Relaxed surfaces of ThSbSe (P4/nmm)

Miller indices refer to the conventional cell with roughly a = 4.3 Å, c = 8.8 Å. A slab's termination, or an adsorbate's site, needn't be the most stable one. Unless it was free, the lattice is the bulk crystal's, which may come from another functional.

A (111) slab (10 Sb, 10 Se and 10 Th atoms), relaxed in r2SCAN:
30
Lattice="6.0601 0 0 3.0301 9.3022 0 0 0 28.3057" pbc="T T F"
Se 3.03 2.586 8.091
Th 6.06 1.803 8.216
Sb 4.538 8.308 8.16
Sb 7.582 8.308 8.16
Se 6.06 4.696 8.897
Th 3.03 5.475 9.14
Th 3.03 0.846 10.625
Se 6.06 1.53 11.047
Sb 4.545 7.347 11.276
Sb 7.575 7.347 11.276
Se 3.03 3.746 11.677
Th 6.06 4.466 11.905
Th 3.03 9.188 13.57
Se 3.03 0.595 13.775
Sb 4.55 6.341 14.153
Sb 7.57 6.341 14.153
Se 6.06 2.786 14.53
Th 3.03 3.495 14.735
Th 6.06 8.216 16.401
Se 3.03 8.937 16.628
Sb 4.545 5.335 17.029
Sb 7.575 5.335 17.029
Se 3.03 1.851 17.259
Th 6.06 2.534 17.68
Th 3.03 7.207 19.166
Se 6.06 7.986 19.408
Th 3.03 1.577 20.09
Sb 1.522 4.375 20.146
Sb 4.538 4.375 20.146
Se 6.06 0.794 20.215

A (001) slab (4 Sb, 4 Se and 4 Th atoms), relaxed in r2SCAN:
12
Lattice="4.2852 0 0 0 4.2852 0 0 0 30.8982" pbc="T T F"
Se 3.214 3.214 7.732
Th 1.071 1.071 8.614
Sb 3.214 1.071 11.052
Sb 1.071 3.214 11.052
Th 3.214 3.214 13.558
Se 1.071 1.071 14.295
Se 3.214 3.214 16.603
Th 1.071 1.071 17.34
Sb 3.214 1.071 19.846
Sb 1.071 3.214 19.846
Th 3.214 3.214 22.285
Se 1.071 1.071 23.167

A (101) slab (8 Sb, 8 Se and 8 Th atoms), relaxed in r2SCAN:
24
Lattice="4.2852 0 0 0 9.7833 0 0 0 30.1153" pbc="T T F"
Se 3.214 1.469 8.012
Sb 3.214 7.319 8.075
Th 3.214 4.103 9.363
Th 1.071 9.675 9.354
Sb 1.071 6.505 10.019
Se 1.071 2.573 10.867
Se 3.214 9.374 11.635
Sb 3.214 5.599 12.127
Th 3.214 2.327 13.039
Th 1.071 7.795 13.215
Sb 1.071 4.611 14.088
Se 1.071 0.733 14.626
Se 3.214 7.572 15.49
Sb 3.214 3.694 16.028
Th 3.214 0.51 16.901
Th 1.071 5.978 17.076
Sb 1.071 2.706 17.989
Se 1.071 8.715 18.481
Se 3.214 5.732 19.248
Sb 3.214 1.8 20.096
Th 1.071 4.202 20.753
Th 3.214 8.413 20.761
Sb 1.071 0.986 22.04
Se 1.071 6.836 22.104

A (212) slab (12 Sb, 12 Se and 12 Th atoms), relaxed in r2SCAN:
36
Lattice="9.5819 0 0 1.9164 9.5938 0 0 0 26.2059" pbc="T T F"
Se 10.193 8.297 8.022
Sb 9.117 2.559 8.118
Sb 2.414 2.825 8.738
Th 3.241 9.461 8.766
Th 10.273 5.571 9.219
Se 6.217 9.079 9.554
Sb 5.329 3.239 9.714
Se 3.406 6.649 9.754
Th 7.159 0.565 10.127
Sb 8.104 3.657 10.766
Th 6.181 6.342 10.91
Se 0.438 0.31 11.417
Se 9.101 7.377 11.437
Th 3.385 1.376 11.78
Sb 1.447 3.962 11.77
Sb 4.321 4.394 12.647
Th 2.413 7.053 12.616
Se 6.234 1.015 13.041
Se 5.264 8.172 13.165
Th 9.085 2.134 13.59
Sb 7.178 4.793 13.559
Sb 10.051 5.226 14.436
Th 8.114 7.811 14.425
Se 2.397 1.81 14.769
Se 11.06 8.878 14.789
Th 5.317 2.846 15.296
Sb 3.394 5.53 15.44
Th 4.339 8.622 16.079
Se 8.092 2.539 16.452
Sb 6.17 5.948 16.492
Se 5.281 0.108 16.652
Th 1.225 3.616 16.987
Th 10.174 9.32 17.44
Sb 9.085 6.362 17.468
Sb 2.381 6.629 18.088
Se 1.305 0.89 18.184

A (313) slab (18 Sb, 18 Se and 18 Th atoms), relaxed in r2SCAN:
54
Lattice="9.7833 0 0 -1.8769 13.4202 0 0 0 27.6603" pbc="T T F"
Se -0.344 11.684 8.067
Sb 5.53 11.721 8.138
Th 9.642 0.495 9.099
Sb 6.537 1.001 9.128
Se -0.376 7.536 9.203
Sb 5.429 7.586 9.302
Th 2.321 12.147 9.33
Th 7.825 9.955 9.929
Se 2.588 1.051 10.193
Se -0.344 3.351 10.265
Sb 5.568 3.58 10.423
Th 2.231 7.945 10.538
Sb 4.645 10.174 10.585
Th 7.802 5.859 11.109
Se 0.735 10.43 11.346
Se 7.501 12.614 11.613
Th 2.352 3.64 11.663
Sb 4.6 6.086 11.802
Sb 3.736 12.825 12.004
Th 7.754 1.813 12.313
Se 0.74 6.238 12.519
Se 7.536 8.571 12.67
Th 0.479 13.082 12.91
Sb 4.622 2.015 13.245
Sb 3.712 8.737 13.187
Th 5.936 11.061 13.627
Se 0.731 2.138 13.77
Se 7.574 4.497 13.89
Th 0.492 8.994 14.033
Sb 3.683 4.62 14.415
Sb 2.716 11.318 14.473
Th 5.949 6.973 14.751
Se -1.108 11.484 14.99
Se 7.565 0.397 15.141
Th 0.552 4.822 15.348
Sb 2.692 7.23 15.656
Sb 3.705 0.549 15.858
Th 5.953 2.994 15.997
Se 8.71 7.441 16.047
Se 5.693 9.625 16.314
Th 0.503 0.776 16.551
Sb 1.783 9.881 17.075
Th 4.197 12.11 17.122
Sb 2.737 3.055 17.237
Se 8.649 3.284 17.396
Se 5.717 5.583 17.467
Th -1.397 10.1 17.731
Th 4.108 7.908 18.331
Sb 0.999 12.469 18.359
Sb 1.768 5.634 18.532
Se 6.804 12.519 18.458
Th 8.446 6.14 18.561
Sb 0.898 8.334 19.522
Se 6.773 8.371 19.593

A (115) slab (14 Sb, 14 Se and 14 Th atoms), relaxed in r2SCAN:
42
Lattice="6.0601 0 0 3.0301 17.5181 0 0 0 28.8332" pbc="T T F"
Se 6.06 1.119 8.002
Th 3.03 1.761 8.79
Se 6.06 16.289 9.393
Sb 1.504 4.536 9.627
Sb 4.556 4.536 9.627
Th 3.03 16.766 10.157
Se 3.03 13.741 10.77
Th 3.03 6.601 11.416
Sb 1.521 1.827 11.522
Sb 4.539 1.827 11.522
Th 6.06 14.197 11.582
Se 6.06 7.232 11.804
Se 6.06 11.206 12.164
Th 6.06 4.367 12.735
Th 3.03 11.644 12.956
Sb 4.556 16.729 13.015
Sb 7.564 16.729 13.015
Se 3.03 4.647 13.509
Se 3.03 8.626 13.654
Th 6.06 8.92 14.313
Sb 4.547 14.072 14.417
Sb 7.573 14.072 14.417
Th 3.03 1.706 14.52
Se 6.06 2 15.18
Se 6.06 5.979 15.324
Sb 4.556 11.415 15.819
Sb 7.564 11.415 15.819
Th 3.03 16.5 15.877
Th 3.03 6.259 16.099
Se 6.06 16.938 16.669
Se 3.03 3.394 17.029
Sb 4.551 8.799 17.311
Sb 7.569 8.799 17.311
Th 6.06 13.946 17.251
Th 6.06 4.025 17.417
Se 3.03 14.403 18.063
Th 3.03 11.378 18.676
Sb 1.526 6.089 19.206
Sb 4.534 6.089 19.206
Se 6.06 11.855 19.44
Th 6.06 8.865 20.043
Se 3.03 9.507 20.832

A (312) slab (16 Sb, 16 Se and 16 Th atoms), relaxed in r2SCAN:
48
Lattice="10.6806 0 0 3.8036 11.6762 0 0 0 26.6607" pbc="T T F"
Se 8.131 0.745 7.995
Sb 1.004 2.248 8.635
Sb 8.16 8.033 8.728
Th 9.623 10.951 9.057
Th 14.127 10.887 9.241
Se 6.244 4.316 9.253
Sb 6.498 11.509 9.355
Sb 9.893 5.864 9.729
Se 11.776 9.217 9.947
Th 8.657 2.802 10.122
Th 3.868 2.86 10.24
Se 4.516 8.225 10.414
Se 6.2 1.206 11.239
Sb 11.587 3.724 11.269
Th 6.859 6.407 11.284
Sb 8.044 9.449 11.261
Th 12.716 6.792 11.443
Se 9.738 0.321 11.775
Se 4.4 4.961 12.467
Sb 9.769 7.33 12.633
Sb 2.595 1.481 12.718
Th 5.165 10.137 12.674
Th 10.994 10.376 12.66
Se 8.009 3.918 12.919
Se 13.352 8.663 13.742
Sb 8.086 11.1 13.943
Th 10.367 2.205 14
Th 5.515 2.444 13.987
Sb 11.592 5.251 14.027
Se 6.281 7.62 14.193
Se 7.819 0.584 14.885
Th 8.646 5.789 15.218
Sb 2.637 3.132 15.4
Th 3.822 6.174 15.376
Sb 9.774 8.857 15.391
Se 4.48 11.375 15.421
Se 6.164 4.356 16.246
Th 6.813 9.721 16.421
Th 12.704 9.779 16.539
Se 9.585 3.364 16.714
Sb 11.468 6.717 16.932
Sb 4.183 1.073 17.306
Th 7.234 1.694 17.42
Se 4.436 8.265 17.408
Th 1.058 1.63 17.604
Sb 2.521 4.548 17.933
Sb 9.676 10.333 18.026
Se 9.427 0.16 18.666

A (106) slab (16 Sb, 16 Se and 16 Th atoms), relaxed in r2SCAN with the first 20 atoms held:
48
Lattice="4.2852 0 0 0 27.1736 0 0 0 29.3939" pbc="T T F"
Sb 3.214 20.897 12.27
Sb 1.071 18.87 12.963
Se 3.214 0.855 13.257
Th 1.071 25.766 13.262
Se 1.071 7.685 13.363
Th 3.214 9.947 13.358
Sb 3.214 16.843 13.657
Sb 1.071 14.816 14.35
Th 1.071 21.711 14.649
Se 3.214 23.974 14.644
Th 3.214 5.893 14.745
Se 1.071 3.63 14.75
Sb 3.214 12.788 15.044
Sb 1.071 10.761 15.737
Th 1.071 17.657 16.036
Se 3.214 19.919 16.03
Th 3.214 1.838 16.132
Se 1.071 26.749 16.137
Sb 3.214 8.734 16.431
Sb 1.071 6.707 17.124
Se 1.071 23.739 7.792
Th 3.214 25.904 8.102
Se 1.071 19.762 9.133
Sb 3.214 1.892 9.234
Th 3.214 22.06 9.297
Sb 1.071 27.156 10.122
Se 1.071 15.746 10.519
Th 3.214 18.067 10.666
Sb 3.214 24.987 10.962
Sb 1.071 22.916 11.584
Th 1.071 2.702 11.842
Se 3.214 4.686 11.948
Se 1.071 11.707 11.876
Th 3.214 14.014 12.05
Th 1.071 13.59 17.344
Se 1.071 22.918 17.446
Se 3.214 15.897 17.518
Th 3.214 24.903 17.552
Sb 3.214 4.689 17.81
Sb 1.071 2.617 18.432
Th 1.071 9.537 18.728
Se 3.214 11.858 18.875
Sb 3.214 0.448 19.272
Th 1.071 5.545 20.097
Sb 1.071 25.712 20.16
Se 3.214 7.842 20.261
Th 1.071 1.7 21.292
Se 3.214 3.866 21.602

A (114) slab (12 Sb, 12 Se and 12 Th atoms), relaxed in r2SCAN:
36
Lattice="6.0601 0 0 0 14.975 0 0 0 27.9856" pbc="T T F"
Se 0 1.744 7.999
Th 3.03 2.462 8.725
Sb 1.5 5.294 9.305
Sb 4.56 5.294 9.305
Se 3.03 14.517 9.594
Th 0 0.073 10.317
Th 3.03 7.521 10.883
Se 0 8.176 11.219
Se 0 12.134 11.216
Sb 1.519 2.765 11.444
Sb 4.542 2.765 11.444
Th 3.03 12.672 11.968
Th 0 5.41 12.416
Se 3.03 9.733 12.936
Se 3.03 5.773 13.149
Sb 1.524 0.3 13.174
Sb 4.536 0.3 13.174
Th 0 10.105 13.544
Th 3.03 2.939 14.442
Se 0 7.27 14.837
Sb 1.506 12.744 14.812
Sb 4.554 12.744 14.812
Se 0 3.31 15.049
Th 3.03 7.633 15.57
Th 0 0.371 16.018
Sb 1.512 10.279 16.541
Sb 4.549 10.279 16.541
Se 3.03 0.909 16.77
Se 3.03 4.868 16.766
Th 0 5.522 17.103
Th 3.03 12.971 17.669
Se 0 13.501 18.391
Sb 1.53 7.749 18.681
Sb 4.53 7.749 18.681
Th 0 10.581 19.261
Se 3.03 11.299 19.986

A (105) slab (14 Sb, 14 Se and 14 Th atoms), relaxed in r2SCAN with the first 18 atoms held:
42
Lattice="4.2852 0 0 0 23.1606 0 0 0 29.2227" pbc="T T F"
Sb 3.214 17.581 12.577
Th 3.214 10.68 12.692
Se 1.071 8.422 12.833
Se 3.214 1.598 13.135
Th 1.071 22.5 13.277
Sb 1.071 15.599 13.391
Sb 3.214 13.617 14.205
Th 3.214 6.716 14.319
Se 1.071 4.457 14.46
Se 3.214 20.794 14.763
Th 1.071 18.536 14.904
Sb 1.071 11.635 15.018
Sb 3.214 9.653 15.832
Th 3.214 2.751 15.946
Se 1.071 0.493 16.087
Se 3.214 16.83 16.39
Th 1.071 14.572 16.531
Sb 1.071 7.671 16.645
Se 1.071 20.142 7.942
Th 3.214 22.324 8.112
Sb 3.214 2.374 9.056
Se 1.071 16.255 9.512
Th 3.214 18.552 9.537
Sb 1.071 0.535 10.059
Sb 3.214 21.58 11.025
Se 1.071 12.333 11.108
Th 3.214 14.653 11.14
Th 1.071 3.352 11.619
Se 3.214 5.339 11.6
Sb 1.071 19.548 11.774
Sb 3.214 5.704 17.448
Se 1.071 19.912 17.623
Th 3.214 21.9 17.603
Th 1.071 10.599 18.083
Se 3.214 12.918 18.114
Sb 1.071 3.671 18.197
Sb 3.214 1.556 19.164
Th 1.071 6.7 19.685
Se 3.214 8.996 19.711
Sb 1.071 22.877 20.167
Th 1.071 2.927 21.111
Se 3.214 5.109 21.281

A (304) slab (18 Sb, 18 Se and 18 Th atoms), relaxed in r2SCAN:
54
Lattice="4.2852 0 0 0 31.4636 0 0 0 27.0608" pbc="T T F"
Sb 3.214 28.585 7.587
Se 3.214 1.016 7.98
Th 3.214 25.368 8.59
Sb 3.214 6.743 8.762
Th 1.071 30.764 9.14
Se 3.214 10.669 9.226
Sb 1.071 27.575 9.451
Se 1.071 23.522 9.593
Th 3.214 3.424 9.669
Sb 3.214 16.331 10.016
Th 1.071 8.929 10.34
Se 3.214 20.217 10.388
Sb 1.071 5.715 10.613
Th 3.214 13.088 10.942
Se 1.071 1.724 10.991
Sb 3.214 26.303 11.446
Se 3.214 30.159 11.358
Th 1.071 18.596 11.579
Th 3.214 22.858 11.774
Sb 1.071 15.387 11.902
Se 1.071 11.366 12.213
Sb 3.214 4.52 12.592
Se 3.214 8.337 12.553
Th 1.071 28.378 12.721
Th 3.214 1.19 13.143
Sb 1.071 24.958 13.197
Se 1.071 21.163 13.301
Se 3.214 18.048 13.76
Th 1.071 6.557 13.917
Sb 3.214 14.253 13.864
Th 3.214 10.832 14.34
Sb 1.071 3.228 14.469
Se 1.071 30.874 14.508
Se 3.214 27.845 14.847
Sb 3.214 23.824 15.159
Th 1.071 16.353 15.287
Th 3.214 20.615 15.482
Sb 1.071 12.907 15.615
Se 1.071 9.052 15.703
Se 3.214 6.023 16.07
Th 1.071 26.122 16.119
Sb 3.214 2.032 16.448
Se 1.071 18.994 16.673
Th 3.214 30.281 16.721
Sb 1.071 22.88 17.045
Th 1.071 4.323 17.392
Se 3.214 15.688 17.468
Sb 3.214 11.636 17.609
Se 1.071 28.541 17.834
Th 3.214 8.446 17.92
Sb 1.071 1.005 18.299
Th 1.071 13.843 18.47
Se 1.071 6.731 19.081
Sb 1.071 10.625 19.473

A (103) slab (10 Sb, 10 Se and 10 Th atoms), relaxed in r2SCAN:
30
Lattice="4.2852 0 0 0 15.5761 0 0 0 28.2397" pbc="T T F"
Th 3.214 0.734 8.214
Sb 3.214 4.055 8.402
Se 1.071 14.177 8.479
Sb 1.071 2.461 9.812
Se 3.214 7.481 10.18
Th 3.214 12.979 10.411
Th 1.071 5.538 10.672
Se 1.071 10.815 10.733
Sb 3.214 0.621 11.222
Sb 1.071 14.385 12.428
Se 3.214 4.138 12.525
Th 3.214 9.387 12.47
Th 1.071 1.992 13.225
Se 1.071 7.193 13.217
Sb 3.214 12.587 13.614
Sb 1.071 10.814 14.626
Se 3.214 0.632 15.023
Th 3.214 5.833 15.015
Se 1.071 3.687 15.714
Sb 3.214 9.015 15.811
Th 1.071 14.014 15.77
Sb 1.071 7.204 17.018
Se 3.214 12.586 17.506
Th 3.214 2.287 17.568
Th 1.071 10.421 17.829
Se 1.071 0.344 18.06
Sb 3.214 5.363 18.428
Sb 1.071 3.77 19.837
Se 3.214 9.223 19.761
Th 1.071 7.09 20.026
